Relaxed structures: Pt3Bi on amorphous SiO2

The learned potential PET-MAD made the oxide and the electrode by melting and quenching. DFT then relaxed the atoms toward forces of 0.1 eV/Å.

A periodic stack of oxide and electrode (Bi15O68Pt45Si34), relaxed in r2SCAN:
162
Lattice="10.5 0 0 0 10.5 0 0 0 25.085" pbc="T T T"
Si 7.125 5.381 0.294
Si 4.381 6.485 0.416
O 9.52 3.152 0.474
O 3.547 5.132 0.804
Si 4.587 0.791 0.918
O 5.898 6.223 0.864
Si 0.903 7.645 0.901
O 9.784 7.787 0.948
O 5.924 10.338 0.881
O 8.516 0.002 0.955
O 1.206 6.061 1.025
O 3.911 7.8 1.197
O 1.468 3.38 1.258
O 3.299 10.382 1.255
O 8.315 5.513 1.391
Si 2.133 4.853 1.544
Si 10.479 2.886 1.752
Si 8.963 6.86 1.992
Si 3.205 8.975 2.028
O 4.706 1.939 2.066
O 1.638 8.52 2.076
O 10.347 1.319 2.26
Si 8.856 0.618 2.408
O 7.909 1.898 2.669
O 7.777 7.719 2.664
O 10.008 3.855 2.956
O 10.099 6.575 3.097
O 2.24 4.873 3.161
O 6.207 3.755 3.408
O 4.005 9.271 3.43
Si 5.02 2.579 3.537
O 8.524 10.04 3.597
O 4.017 6.769 3.818
Si 7.32 2.65 3.971
Si 7.888 8.58 4.026
O 3.639 2.961 4.289
Si 4.717 8.172 4.407
O 6.061 1.682 4.493
Si 2.434 4.024 4.534
Si 9.997 3.877 4.577
O 6.318 8.504 4.583
Si 10.242 6.816 4.682
O 8.58 3.083 4.926
O 1.009 3.313 4.951
O 1.315 7.216 4.976
O 9.029 7.892 5.014
Si 2.898 6.733 5.082
O 9.899 5.338 5.28
O 2.85 5.189 5.607
O 3.826 7.933 5.808
Bi 2.489 2.468 7.972
Bi 7.413 8.804 8.21
Bi 2.214 8.98 8.172
Bi 7.032 2.603 8.367
Pt 0.721 0.572 9.085
Pt 10.121 8.448 9.079
Pt 8.703 0.478 9.301
Pt 0.246 3.225 9.347
Pt 5.98 0.374 9.391
Pt 3.374 0.44 9.712
Pt 4.617 2.853 9.707
Pt 10.406 5.767 9.681
Pt 2.456 4.689 9.808
Pt 7.957 6.828 9.948
Pt 1.981 7.26 10.205
Pt 6.525 4.59 10.339
Pt 8.478 2.788 10.7
Bi 4.577 6.371 10.834
Pt 6.062 8.704 11.009
Pt 8.689 9.075 11.341
Pt 0.824 9.493 11.339
Pt 0.362 1.648 11.502
Pt 3.42 9.067 11.597
Bi 2.896 2.615 11.853
Pt 5.122 0.663 11.993
Pt 0.723 4.359 11.988
Pt 8.647 5.157 11.955
Pt 0.003 7.088 12.192
Bi 7.786 0.763 12.514
Bi 6.373 4.032 13.209
Bi 7.871 7.525 13.43
Pt 9.484 2.744 13.473
Pt 4.542 5.93 13.558
Bi 2.226 7.351 13.638
Pt 5.365 8.519 13.585
Bi 0.521 10.49 13.838
Pt 3.319 10.337 13.983
Pt 4.261 2.444 14.132
Pt 2.326 4.418 14.275
Pt 10.111 5.236 14.3
Pt 6.087 0.443 14.596
Pt 10.416 7.854 15.096
Pt 8.639 1.052 15.486
Pt 8.123 3.704 15.557
Pt 0.318 2.983 15.824
Pt 8.067 8.934 15.938
Pt 8.286 6.322 16.049
Pt 2.632 8.815 16.043
Pt 3.849 6.438 16.12
Pt 5.356 8.651 16.268
Pt 1.334 0.658 16.352
Pt 5.848 2.702 16.357
Pt 4.032 0.605 16.5
Pt 1.23 5.602 16.499
Bi 3.034 3.215 16.692
Bi 6.045 5.331 17.085
Pt 6.658 0.315 17.153
Bi 0.038 9.073 17.515
Bi 9.632 4.545 17.708
Pt 2.14 7.359 18.099
O 7.968 10.462 19.311
O 9.912 1.768 19.593
O 2.316 2.072 19.744
O 7.135 7.565 19.749
O 4.932 2.805 20.011
O 7.503 2.645 20.061
Si 8.443 1.331 20.164
O 1.928 5.971 20.211
Si 7.501 9.099 20.16
Si 0.792 2.131 20.364
O 6.318 5.051 20.483
Si 6.248 3.433 20.729
Si 3.579 2.37 20.768
O 0.619 3.673 20.938
Si 6.989 6.452 20.991
Si 1.842 4.685 21.304
O 8.688 8.919 21.319
O 6.481 9.797 21.27
O 0.877 0.988 21.482
Si 2.15 7.03 21.489
O 3.657 7.565 21.483
O 3.114 3.725 21.558
O 8.437 5.987 21.595
O 8.436 0.929 21.766
O 3.909 1.167 21.802
O 1.198 8.278 21.858
O 6.111 7.239 22.115
Si 7.832 9.979 22.248
O 6.094 3.15 22.34
O 1.848 5.772 22.534
Si 4.703 7.823 22.692
Si 0.819 0.796 23.062
O 8.48 3.194 23.141
Si 9.022 6.068 23.115
Si 3.807 0.369 23.212
O 4.521 9.394 23.163
O 9.689 7.493 23.316
Si 0.403 8.506 23.265
O 10.336 10.038 23.382
O 2.238 0.248 23.566
O 10.113 4.938 23.602
O 0.438 2.253 23.654
Si 6.986 2.947 23.677
O 7.529 9.612 23.784
O 4.325 6.845 23.927
Si 9.829 3.384 23.987
O 7.712 6.044 24.042
O 7.019 1.493 24.327
O 4.383 1.275 24.454
O 1.373 8.194 24.533
O 6.611 3.916 24.925
Si 7.247 0.09 25.056

A periodic stack of oxide and electrode (Bi15O68Pt45Si34), relaxed in r2SCAN:
162
Lattice="10.5 0 0 0 10.5 0 0 0 26.8863" pbc="T T T"
O 7.06 7.157 0.083
O 5.472 5.02 0.366
Si 3.667 8.148 0.463
Si 5.318 3.463 0.771
O 9.508 3.594 0.833
O 6.83 2.88 0.878
Si 0.398 4.449 0.96
Si 6.048 6.366 1.056
O 7.351 9.615 1.138
O 1.708 3.554 1.295
O 4.802 7.361 1.305
O 2.94 9.151 1.485
Si 8.276 2.872 1.628
O 8.693 1.326 1.83
O 2.657 1.242 1.954
O 4.342 3.344 2.07
Si 2.798 2.824 2.239
O 0.159 5.494 2.172
Si 8.137 10.389 2.317
O 6.89 5.954 2.379
Si 2.714 10.268 2.61
O 9.356 9.431 2.739
O 7.998 3.617 3.047
O 1.347 9.908 3.365
O 7.154 0.15 3.572
Si 7.54 5.079 3.581
Si 10.467 5.968 3.702
O 3.893 10.307 3.721
O 2.465 3.159 3.784
O 0.334 7.524 3.791
Si 0.036 9.09 3.78
O 8.908 5.76 4.149
O 4.935 7.196 4.301
O 6.358 4.93 4.703
O 1.049 5.219 4.653
O 0.188 1.579 4.825
Si 2.265 4.213 4.992
Si 6.901 0.046 5.164
Si 5.066 5.797 5.183
Si 4.025 0.081 5.311
O 3.688 4.952 5.281
O 10.068 9.537 5.271
O 5.491 0.793 5.53
O 6.679 8.962 5.535
Si 5.308 8.087 5.655
Si 9.815 0.547 5.801
O 8.2 0.705 5.93
O 2.751 0.899 5.859
Si 1.363 1.73 6.011
O 4.121 9.124 6.046
O 1.788 3.275 6.246
O 5.399 6.697 6.551
O 0.321 0.953 7.068
Bi 6.242 9.765 9.142
Bi 0.11 8.72 9.359
Bi 4.273 3.155 9.536
Bi 3.365 6.77 9.456
Bi 7.754 5.385 9.732
Bi 9.603 2.198 9.804
Pt 5.994 7.234 10.378
Pt 8.261 8.654 10.725
Pt 4.047 9.113 10.699
Pt 9.954 6.559 10.911
Pt 7.617 0.832 11.006
Pt 5.012 1.056 11.008
Pt 6.534 3.268 11.166
Pt 10.248 0.09 11.348
Pt 4.617 5.148 11.363
Pt 2.36 0.561 11.519
Pt 0.182 3.898 11.533
Pt 1.707 8.412 11.512
Pt 2.644 3.16 11.748
Pt 2.018 5.782 11.683
Pt 8.37 4.764 12.417
Pt 6.104 9.435 12.421
Pt 9.148 2.178 12.914
Bi 6.584 6.723 13.229
Pt 3.775 6.727 13.399
Pt 3.607 9.367 13.448
Pt 4.147 1.483 13.563
Bi 8.57 9.825 13.586
Bi 10.342 6.503 13.709
Pt 4.136 4.111 13.799
Bi 1.271 1.529 13.906
Pt 6.784 3.295 13.996
Pt 0.946 9.087 14.007
Pt 1.455 4.329 14.115
Pt 9.262 3.976 14.928
Pt 5.906 10.415 14.934
Pt 8.318 1.316 15.37
Pt 4.823 8.007 15.425
Pt 5.781 5.362 15.521
Pt 7.484 8.128 15.502
Pt 4.984 2.586 15.889
Pt 3.055 5.961 15.934
Pt 0.353 0.189 16.249
Pt 2.956 0.707 16.183
Pt 10.124 7.975 16.188
Pt 2.275 8.586 16.278
Pt 0.522 5.486 16.447
Pt 2.436 3.419 16.517
Pt 8.318 5.872 16.603
Pt 7.379 3.385 16.893
Bi 10.354 2.744 17.22
Pt 8.542 9.822 17.194
Pt 6.47 0.944 17.378
Pt 4.551 9.52 17.568
Pt 6.116 7.19 17.731
Pt 4.662 4.673 17.854
Bi 3.295 7.102 18.413
Bi 4.075 2.009 18.466
Bi 7.082 5.006 19.013
Bi 6.78 9.366 19.189
O 0.107 7.498 19.693
O 1.026 2.095 20.348
O 0.501 4.854 20.547
O 1.735 9.863 20.602
Si 0.681 8.6 20.801
Si 0.014 6.357 20.912
Si 0.424 3.366 21.209
Si 1.668 0.881 21.268
O 9.835 9.281 21.406
O 9.387 3.006 21.488
O 9.043 6.251 21.614
O 1.021 7.325 21.84
O 3.016 1.605 21.874
O 6.832 2.821 22.126
O 3.9 6.91 22.22
Si 8.34 2.247 22.438
O 6.691 7.397 22.355
O 0.665 0.699 22.545
O 8.492 0.66 22.464
O 1.278 3.423 22.598
O 3.709 4.279 22.613
Si 9.829 10.288 22.66
Si 2.808 2.932 22.844
Si 7.986 6.511 22.817
Si 5.223 7.456 23.051
O 7.312 5.16 23.359
Si 3.65 5.724 23.37
Si 6.938 3.631 23.575
O 4.989 8.945 23.614
O 8.332 2.846 23.98
O 8.741 7.211 24.053
O 9.891 9.566 24.078
O 4.984 6.272 24.198
O 3.164 2.449 24.344
O 2.411 5.713 24.414
O 5.676 3.331 24.499
O 5.1 0.732 24.835
Si 9.736 8.179 24.874
Si 4.606 2.24 25.045
Si 5.272 9.65 25.04
O 0.66 7.489 25.087
O 6.79 9.334 25.485
Si 1.627 6.358 25.69
O 4.273 9.06 26.159
O 9.129 8.549 26.327
O 0.743 5.239 26.471
O 4.476 2.585 26.601
O 2.642 7.061 26.735
Si 7.575 8.669 26.731

A periodic stack of oxide and electrode (Bi15O68Pt45Si34), relaxed in r2SCAN:
162
Lattice="10.5 0 0 0 10.5 0 0 0 27.8007" pbc="T T T"
O 4.609 2.176 0.073
O 7.58 9.086 0.743
Si 8.962 8.238 0.848
Si 6.083 9.584 1.03
O 2.547 0.938 1.084
O 9.948 9.331 1.476
Si 5.166 2.019 1.577
O 5.933 0.599 1.685
O 9.187 6.895 1.759
O 5.584 8.435 2.029
O 5.8 3.447 2.127
O 0.376 1.037 2.253
O 1.338 6.722 2.323
O 3.53 5.082 2.392
Si 1.963 1.373 2.574
O 3.858 2.311 2.636
Si 9.909 10.366 2.696
Si 10.305 6.336 2.814
Si 4.426 3.864 2.978
O 10.261 4.726 3.007
Si 2.702 6.311 3.116
O 8.446 0.46 3.176
O 1.538 2.808 3.309
O 3.732 7.511 3.433
Si 5.253 8.052 3.534
O 2.509 0.249 3.646
Si 0.194 3.478 3.963
O 10.488 9.618 4.008
O 9.313 2.663 4.234
O 6.241 6.967 4.275
O 9.943 6.964 4.259
O 5.461 9.402 4.417
Si 8.352 1.385 4.534
O 4.646 4.151 4.528
O 2.179 5.863 4.554
O 6.801 1.783 4.927
Si 2.793 0.235 5.244
O 3.925 1.428 5.375
O 0.736 3.897 5.451
Si 10.385 10.032 5.565
O 9.101 0.536 5.732
Si 5.466 1.652 5.919
Si 1.644 5.163 5.888
Si 6.587 6.817 5.882
Si 9.798 7.104 5.855
O 1.304 0.267 5.957
Si 5.167 9.414 6.029
O 3.527 9.466 6.006
Si 4.623 4.408 6.138
O 8.204 6.728 6.169
O 10.09 8.635 6.347
O 5.734 5.553 6.444
O 0.517 6.199 6.533
O 3.079 4.75 6.617
O 5.911 8.114 6.634
O 5.756 0.261 6.722
O 5.271 3.035 6.755
Bi 9.764 4.892 9.122
Bi 2.185 8.008 9.149
Bi 9.973 0.9 9.71
Bi 6.412 3.292 9.77
Bi 7.53 7.654 9.941
Pt 1.916 5.337 10.092
Pt 10.265 7.2 10.379
Pt 0.514 3.146 10.746
Pt 4.055 6.794 10.782
Pt 4.017 3.976 10.912
Pt 1.055 9.638 11.074
Pt 2.473 1.469 11.212
Pt 3.758 9.472 11.22
Pt 5.065 1.384 11.29
Pt 6.328 5.646 11.275
Pt 7.817 1.436 11.411
Pt 8.528 4.114 11.546
Pt 8.908 9.44 11.532
Pt 6.333 9.62 11.508
Pt 1.82 7.264 12.146
Pt 10.31 1.304 12.578
Pt 8.656 6.732 12.566
Pt 6.235 3.384 12.884
Bi 0.488 4.878 12.889
Pt 5.36 7.779 12.985
Pt 3.609 5.566 13.169
Pt 3.568 2.715 13.286
Pt 0.082 8.581 13.585
Bi 2.39 10.45 13.63
Pt 8.139 1.834 14.089
Pt 8.46 4.473 14.391
Bi 5.989 5.63 14.59
Pt 1.261 2.273 14.722
Bi 7.615 9.064 14.678
Bi 5.396 1.35 14.782
Bi 2.181 7.274 15.019
Pt 9.941 0.197 15.064
Pt 4.372 9.119 15.092
Pt 9.299 6.975 15.305
Pt 3.087 4.198 15.366
Pt 0.488 4.878 15.621
Pt 7.043 2.975 16.361
Pt 9.679 2.542 16.453
Pt 7.014 6.926 16.822
Pt 1.285 0.518 17.078
Pt 4.26 2.63 17.081
Pt 9.822 8.938 17.092
Pt 8.768 4.963 17.152
Pt 4.968 5.149 17.171
Pt 6.683 9.436 17.316
Pt 1.657 3.184 17.41
Pt 4.51 7.71 17.373
Pt 4.066 10.329 17.431
Pt 2.417 5.82 17.502
Pt 1.957 8.544 17.479
Bi 8.771 0.67 18.16
Pt 6.145 1.327 18.257
Bi 0.001 6.631 18.4
Bi 6.786 4.105 18.875
Bi 2.764 1.488 19.151
O 8.884 9.352 20.384
O 1.292 8.675 20.957
O 6.863 7.815 21.206
Si 10.326 9.309 21.244
O 0.132 0.399 21.375
O 4.101 8.405 21.408
O 2.472 6.424 21.601
Si 8.021 8.848 21.705
O 5.039 5.955 21.841
Si 2.534 8.031 21.787
Si 5.418 7.546 21.922
O 0.758 2.756 22.277
O 9.498 8.506 22.449
O 3.043 4.083 22.482
Si 3.578 5.6 22.47
Si 0.267 1.28 22.699
O 7.263 9.808 22.802
Si 1.616 3.776 23.199
O 2.312 8.341 23.379
O 5.656 7.932 23.489
O 0.763 5.123 23.554
O 9.444 1.219 23.695
O 1.193 0.51 23.835
O 3.614 6.178 24.001
Si 6.541 9.138 24.116
O 1.92 3.056 24.606
Si 2.83 7.455 24.652
Si 10.407 0.549 24.88
O 9.661 6.791 24.88
Si 0.428 5.785 25.018
O 5.538 10.104 24.951
O 7.664 8.519 25.106
O 10.025 9.579 25.401
O 1.629 6.771 25.501
Si 9.175 8.187 25.579
O 3.653 8.401 25.67
O 0.111 1.697 26.021
Si 1.064 3.037 25.979
O 0.29 4.486 26.037
Si 4.418 9.763 26.097
O 3.345 0.469 26.349
O 2.163 2.82 27.136
O 9.289 7.818 27.142
Si 3.127 1.579 27.524
O 5.203 9.533 27.489
